Relaxed structures from a DFT study of octafluorocyclobutane adsorbed on amorphous InGaZnO4 with 6.9 OH per nm²

They can include metastable forms and reference structures, such as a clean host or a free molecule. Learned potentials proposed many of the starting structures, and made any amorphous part.

A slab (C4F8Ga12H14In12O55Zn12), relaxed in r2SCAN+rVV10 with the first 49 atoms held:
117
Lattice="10.829 0 0 0.3179 10.7511 0 0 0 33" pbc="T T F"
H 6.159 1.301 5.038
H 9.985 6.903 5
O 6.706 1.677 5.732
H 1.831 8.44 5.737
O 10.09 6.826 5.95
H 6.772 5.285 6.134
O 8.868 9.608 6.05
O 2.513 8.651 6.381
H 3.297 10.146 6.561
Zn 3.717 7.121 6.902
Zn 6.086 3.032 7.03
O 6.423 4.947 6.963
O 2.601 5.678 7.016
In 7.698 0.346 7.124
Zn 0.766 6.134 7.088
Ga 9.493 8.29 7.071
O 3.888 10.652 7.162
O 5.386 7.717 7.442
O 4.489 2.702 8.114
O 0.259 7.92 8.051
O 1.716 3.176 8.243
Zn 1.709 9.127 8.236
Ga 4.83 9.322 8.173
O 7.258 2.042 8.269
In 2.622 1.39 8.402
H 9.552 5.044 8.396
O 10.501 5.272 8.447
O 8.415 7.617 8.45
O 6.345 10.305 8.376
In 3.377 4.463 8.578
In 6.727 6.307 8.645
O 9.246 10.389 8.787
O 0.994 0.127 8.881
O 3.435 8.629 9.243
In 5.629 1.426 9.6
O 8.09 4.944 9.619
O 4.987 5.459 9.582
Ga 10.218 0.599 9.681
O 9.913 2.411 9.734
Zn 8.079 2.971 9.749
In 10.23 7.105 9.838
In 7.68 9.351 9.783
In 0.573 3.853 9.89
O 3.678 0.929 10.12
O 2.184 5.177 10.183
Zn 4.381 7.154 10.381
O 6.287 7.765 10.385
O 6.467 2.804 10.964
Zn 2.419 8.977 10.968
O 0.564 8.506 10.881
O 6.583 0.074 10.972
O 1.537 2.358 11.117
O 10.402 5.541 11.212
Zn 5.678 4.576 11.291
Ga 8.68 4.982 11.434
O 8.766 8.322 11.446
O 9.96 0.345 11.522
Ga 2.89 1.19 11.862
O 3.298 7.32 11.902
Ga 7.117 7.546 12.085
Ga 10.279 9.339 12.083
O 8.916 3.305 12.194
O 7.185 5.718 12.214
In 2.301 5.432 12.276
O 3.042 10.108 12.326
In 10.752 2.177 12.447
In 6.531 1.25 12.6
O 4.257 4.611 12.653
O 4.441 1.646 12.881
Zn 4.098 8.616 13.148
O 6.002 8.482 13.192
O 1.631 1.338 13.455
O 0.962 4.065 13.527
Ga 4.728 3.242 13.75
O 1.335 6.587 13.835
O 10.805 9.624 13.827
O 6.597 2.948 13.969
Ga 8.399 3.358 13.996
O 7.409 0.033 14.083
Zn 1.889 10.296 14.189
H 1.867 7.277 14.287
O 9.728 2.107 14.44
O 8.362 7.912 14.489
O 9.116 4.929 14.563
Ga 7.013 9.17 14.583
Zn 9.213 0.31 14.743
O 2.918 8.694 14.736
Ga 0.21 5.353 14.752
In 1.507 2.564 15.093
Zn 10.275 8.419 15.235
O 3.633 3.181 15.275
Ga 8.488 6.38 15.531
H 3.402 8.776 15.566
H 3.697 3.956 15.845
O 10.313 6.678 15.948
O 1.419 0.68 16.016
O 6.018 9.05 16.1
O 0.986 4.284 16.188
O 9.97 10.041 16.351
H 0.639 0.436 16.535
F 7.206 3.128 16.629
H 5.987 9.869 16.601
O 7.135 6.078 16.665
H 6.612 6.887 16.757
H 0.478 4.301 17.004
H 9.327 9.989 17.062
F 9.236 4.492 17.773
F 7.331 0.821 17.927
C 7.081 3.279 17.954
F 9.748 1.943 18.219
F 5.925 3.849 18.26
C 8.375 3.891 18.602
C 7.38 1.922 18.691
C 8.813 2.447 19.044
F 8.103 4.679 19.643
F 6.623 1.754 19.779
F 9.196 2.307 20.31

A slab (C4F8Ga12H14In12O55Zn12), relaxed in r2SCAN+rVV10 with the first 49 atoms held:
117
Lattice="10.829 0 0 0.3179 10.7511 0 0 0 33" pbc="T T F"
H 6.159 1.301 5.038
H 9.985 6.903 5
O 6.706 1.677 5.732
H 1.831 8.44 5.737
O 10.09 6.826 5.95
H 6.772 5.285 6.134
O 8.868 9.608 6.05
O 2.513 8.651 6.381
H 3.297 10.146 6.561
Zn 3.717 7.121 6.902
Zn 6.086 3.032 7.03
O 6.423 4.947 6.963
O 2.601 5.678 7.016
In 7.698 0.346 7.124
Zn 0.766 6.134 7.088
Ga 9.493 8.29 7.071
O 3.888 10.652 7.162
O 5.386 7.717 7.442
O 4.489 2.702 8.114
O 0.259 7.92 8.051
O 1.716 3.176 8.243
Zn 1.709 9.127 8.236
Ga 4.83 9.322 8.173
O 7.258 2.042 8.269
In 2.622 1.39 8.402
H 9.552 5.044 8.396
O 10.501 5.272 8.447
O 8.415 7.617 8.45
O 6.345 10.305 8.376
In 3.377 4.463 8.578
In 6.727 6.307 8.645
O 9.246 10.389 8.787
O 0.994 0.127 8.881
O 3.435 8.629 9.243
In 5.629 1.426 9.6
O 8.09 4.944 9.619
O 4.987 5.459 9.582
Ga 10.218 0.599 9.681
O 9.913 2.411 9.734
Zn 8.079 2.971 9.749
In 10.23 7.105 9.838
In 7.68 9.351 9.783
In 0.573 3.853 9.89
O 3.678 0.929 10.12
O 2.184 5.177 10.183
Zn 4.381 7.154 10.381
O 6.287 7.765 10.385
O 6.467 2.804 10.964
Zn 2.419 8.977 10.968
O 0.564 8.505 10.882
O 6.584 0.075 10.972
O 1.537 2.357 11.115
O 10.402 5.54 11.211
Zn 5.678 4.576 11.291
Ga 8.68 4.981 11.435
O 8.766 8.321 11.447
O 9.96 0.343 11.522
Ga 2.889 1.19 11.862
O 3.299 7.32 11.903
Ga 7.116 7.546 12.084
Ga 10.279 9.338 12.086
O 8.912 3.3 12.189
O 7.183 5.718 12.213
In 2.303 5.432 12.275
O 3.041 10.108 12.326
In 10.75 2.177 12.442
In 6.531 1.252 12.6
O 4.258 4.61 12.654
O 4.441 1.647 12.881
Zn 4.097 8.616 13.149
O 6.001 8.483 13.19
O 1.626 1.337 13.454
O 0.962 4.067 13.521
Ga 4.727 3.241 13.753
O 1.331 6.593 13.829
O 10.802 9.623 13.831
O 6.598 2.947 13.975
Ga 8.399 3.361 13.991
O 7.409 0.035 14.082
Zn 1.888 10.297 14.19
H 1.864 7.279 14.284
O 9.727 2.113 14.441
O 9.114 4.947 14.523
O 8.359 7.92 14.495
Ga 7.006 9.174 14.584
Zn 9.213 0.312 14.738
Ga 0.206 5.358 14.741
O 2.918 8.696 14.736
In 1.495 2.566 15.09
Zn 10.268 8.422 15.246
O 3.619 3.181 15.269
Ga 8.483 6.378 15.519
H 3.406 8.778 15.564
H 3.693 3.949 15.846
O 10.306 6.674 15.948
O 1.413 0.684 16.017
O 5.998 9.051 16.091
O 0.973 4.289 16.181
O 9.973 10.051 16.353
H 0.631 0.437 16.531
H 5.98 9.864 16.603
F 6.424 3.286 16.706
O 7.137 6.06 16.656
H 6.623 6.872 16.767
H 0.464 4.318 16.996
H 9.336 10.009 17.071
F 8.972 3.841 17.295
F 7.129 0.917 17.59
C 6.714 3.278 18.002
C 8.179 3.714 18.376
C 7.01 1.838 18.568
F 9.452 1.628 18.651
F 5.78 3.924 18.704
C 8.403 2.331 19.093
F 8.295 4.772 19.164
F 6.168 1.398 19.501
F 8.447 2.436 20.424

A slab (C4F8Ga12H14In12O55Zn12), relaxed in r2SCAN+rVV10 with the first 49 atoms held:
117
Lattice="10.829 0 0 0.3179 10.7511 0 0 0 33" pbc="T T F"
H 6.159 1.301 5.038
H 9.985 6.903 5
O 6.706 1.677 5.732
H 1.831 8.44 5.737
O 10.09 6.826 5.95
H 6.772 5.285 6.134
O 8.868 9.608 6.05
O 2.513 8.651 6.381
H 3.297 10.146 6.561
Zn 3.717 7.121 6.902
Zn 6.086 3.032 7.03
O 6.423 4.947 6.963
O 2.601 5.678 7.016
In 7.698 0.346 7.124
Zn 0.766 6.134 7.088
Ga 9.493 8.29 7.071
O 3.888 10.652 7.162
O 5.386 7.717 7.442
O 4.489 2.702 8.114
O 0.259 7.92 8.051
O 1.716 3.176 8.243
Zn 1.709 9.127 8.236
Ga 4.83 9.322 8.173
O 7.258 2.042 8.269
In 2.622 1.39 8.402
H 9.552 5.044 8.396
O 10.501 5.272 8.447
O 8.415 7.617 8.45
O 6.345 10.305 8.376
In 3.377 4.463 8.578
In 6.727 6.307 8.645
O 9.246 10.389 8.787
O 0.994 0.127 8.881
O 3.435 8.629 9.243
In 5.629 1.426 9.6
O 8.09 4.944 9.619
O 4.987 5.459 9.582
Ga 10.218 0.599 9.681
O 9.913 2.411 9.734
Zn 8.079 2.971 9.749
In 10.23 7.105 9.838
In 7.68 9.351 9.783
In 0.573 3.853 9.89
O 3.678 0.929 10.12
O 2.184 5.177 10.183
Zn 4.381 7.154 10.381
O 6.287 7.765 10.385
O 6.467 2.804 10.964
Zn 2.419 8.977 10.968
O 0.566 8.504 10.881
O 6.587 0.077 10.973
O 1.539 2.357 11.11
O 10.399 5.537 11.211
Zn 5.677 4.577 11.29
Ga 8.678 4.98 11.438
O 8.768 8.321 11.442
O 9.958 0.342 11.521
Ga 2.891 1.191 11.862
O 3.3 7.319 11.903
Ga 7.119 7.548 12.087
Ga 10.279 9.336 12.082
O 8.902 3.293 12.186
O 7.181 5.72 12.212
In 2.306 5.429 12.275
O 3.046 10.107 12.325
In 10.749 2.177 12.432
In 6.533 1.258 12.6
O 4.262 4.61 12.655
O 4.444 1.648 12.882
Zn 4.1 8.614 13.148
O 6.003 8.493 13.188
O 1.624 1.335 13.446
O 0.961 4.067 13.514
Ga 4.724 3.241 13.758
O 1.331 6.593 13.827
O 10.805 9.622 13.826
O 6.596 2.941 14.006
Ga 8.399 3.358 13.993
O 7.413 0.047 14.087
Zn 1.891 10.294 14.182
H 1.865 7.278 14.283
O 9.739 2.114 14.433
O 9.117 4.955 14.488
O 8.363 7.922 14.462
Ga 7.015 9.181 14.578
Zn 9.226 0.312 14.732
Ga 0.201 5.358 14.729
O 2.916 8.69 14.734
In 1.472 2.559 15.084
Zn 10.272 8.416 15.235
O 3.587 3.186 15.251
Ga 8.477 6.38 15.486
H 3.395 8.77 15.567
H 3.668 3.94 15.845
O 10.295 6.671 15.939
O 1.406 0.674 16.007
O 6.041 9.049 16.105
O 0.937 4.278 16.176
O 9.971 10.041 16.345
H 0.628 0.418 16.523
O 7.116 6.054 16.601
H 5.985 9.872 16.599
F 8.051 3.413 16.711
H 6.613 6.869 16.733
F 5.861 3.402 16.97
H 0.446 4.327 17.002
H 9.338 9.992 17.065
C 7.037 3.246 17.572
F 6.141 1.017 18.119
F 8.31 1.295 18.241
C 7.115 1.896 18.37
C 7.16 4.044 18.919
F 8.38 4.57 19.087
F 6.217 4.946 19.158
C 6.988 2.694 19.715
F 5.771 2.575 20.258
F 7.926 2.434 20.625

A slab (Ga12H14In12O55Zn12), relaxed in r2SCAN+rVV10 with the first 49 atoms held:
105
Lattice="10.829 0 0 0.3179 10.7511 0 0 0 29" pbc="T T F"
H 6.159 1.301 5.038
H 9.985 6.903 5
O 6.706 1.677 5.732
H 1.831 8.44 5.737
O 10.09 6.826 5.95
H 6.772 5.285 6.134
O 8.868 9.608 6.05
O 2.513 8.651 6.381
H 3.297 10.146 6.561
Zn 3.717 7.121 6.902
Zn 6.086 3.032 7.03
O 6.423 4.947 6.963
O 2.601 5.678 7.016
In 7.698 0.346 7.124
Zn 0.766 6.134 7.088
Ga 9.493 8.29 7.071
O 3.888 10.652 7.162
O 5.386 7.717 7.442
O 4.489 2.702 8.114
O 0.259 7.92 8.051
O 1.716 3.176 8.243
Zn 1.709 9.127 8.236
Ga 4.83 9.322 8.173
O 7.258 2.042 8.269
In 2.622 1.39 8.402
H 9.552 5.044 8.396
O 10.501 5.272 8.447
O 8.415 7.617 8.45
O 6.345 10.305 8.376
In 3.377 4.463 8.578
In 6.727 6.307 8.645
O 9.246 10.389 8.787
O 0.994 0.127 8.881
O 3.435 8.629 9.243
In 5.629 1.426 9.6
O 8.09 4.944 9.619
O 4.987 5.459 9.582
Ga 10.218 0.599 9.681
O 9.913 2.411 9.734
Zn 8.079 2.971 9.749
In 10.23 7.105 9.838
In 7.68 9.351 9.783
In 0.573 3.853 9.89
O 3.678 0.929 10.12
O 2.184 5.177 10.183
Zn 4.381 7.154 10.381
O 6.287 7.765 10.385
O 6.467 2.804 10.964
Zn 2.419 8.977 10.968
O 0.567 8.504 10.879
O 6.587 0.078 10.97
O 1.539 2.36 11.115
O 10.4 5.537 11.212
Zn 5.675 4.577 11.291
Ga 8.679 4.978 11.435
O 8.771 8.32 11.435
O 9.963 0.343 11.521
Ga 2.893 1.192 11.862
O 3.296 7.317 11.902
Ga 7.124 7.546 12.088
Ga 10.279 9.336 12.078
O 8.907 3.296 12.191
O 7.184 5.717 12.213
In 2.3 5.43 12.277
O 3.045 10.108 12.325
In 10.753 2.178 12.441
In 6.531 1.257 12.597
O 4.258 4.609 12.656
O 4.444 1.651 12.882
Zn 4.097 8.611 13.147
O 5.998 8.492 13.18
O 1.632 1.339 13.452
O 0.959 4.065 13.526
Ga 4.73 3.244 13.76
O 1.318 6.59 13.829
O 10.811 9.621 13.821
O 6.596 2.936 14.011
Ga 8.396 3.346 13.995
O 7.424 0.037 14.061
Zn 1.892 10.296 14.18
H 1.854 7.276 14.281
O 9.736 2.105 14.436
O 8.37 7.911 14.417
O 9.111 4.922 14.544
Ga 7.027 9.174 14.559
Zn 9.226 0.304 14.724
Ga 0.195 5.354 14.746
O 2.909 8.688 14.731
In 1.499 2.566 15.089
Zn 10.269 8.41 15.219
O 3.618 3.182 15.271
Ga 8.456 6.383 15.478
H 3.378 8.758 15.57
H 3.704 3.938 15.861
O 10.278 6.674 15.939
O 1.414 0.679 16.009
O 6.082 9.057 16.105
O 0.961 4.286 16.184
O 9.951 10.03 16.34
H 0.64 0.431 16.533
O 7.046 6.089 16.529
H 5.983 9.898 16.559
H 6.576 6.923 16.668
H 0.486 4.333 17.019
H 9.299 9.956 17.041
